Relaxed surfaces of LiRh4In5 (C2/m)

Miller indices refer to the conventional cell with roughly a = 13.6 Å, b = 4.5 Å, c = 5.6 Å, beta = 105.8°. A slab's termination, or an adsorbate's site, needn't be the most stable one. Unless it was free, the lattice is the bulk crystal's, which may come from another functional.

A (010) slab with H added as an adsorbate (HIn20Li4Rh16), relaxed in RPBE with the first 20 atoms held:
41
Lattice="5.6774 0 0 1.8315 13.3843 0 0 0 21.2695" pbc="T T F"
Li 0 0 5.654
In 4.694 5.329 5.653
In 2.815 8.056 5.653
In 0.968 2.823 5.806
In 6.541 10.561 5.806
In 2.839 0 5.858
Rh 3.788 2.68 6.027
Rh 3.721 10.704 6.027
Rh 1.882 5.455 6.109
Rh 5.627 7.929 6.109
In 4.758 1.341 8.174
In 2.812 3.989 8.23
Li 3.754 6.692 8.154
In 4.697 9.396 8.23
In 2.75 12.043 8.174
Rh 1.872 1.299 8.258
Rh 5.643 4.016 8.304
In 0.916 6.692 8.287
Rh 1.866 9.368 8.304
Rh 5.637 12.085 8.258
In 2.837 0.004 10.474
In 0.935 2.712 10.533
Rh 3.775 2.665 10.479
Rh 1.866 5.388 10.515
Rh 5.631 7.988 10.514
Rh 3.744 10.724 10.475
In 6.57 10.665 10.543
Li 0.012 0.002 10.592
In 4.656 5.351 10.589
In 2.841 8.029 10.594
Rh 1.84 1.224 12.639
Rh 5.608 4.014 12.74
Rh 1.857 9.347 12.737
Rh 5.566 12.128 12.744
In 6.576 6.675 12.906
In 2.749 3.862 12.97
In 4.709 9.483 12.977
In 4.73 1.367 13.057
Li 3.737 6.665 13.112
In 2.733 11.998 13.081
H 5.928 12.49 14.262
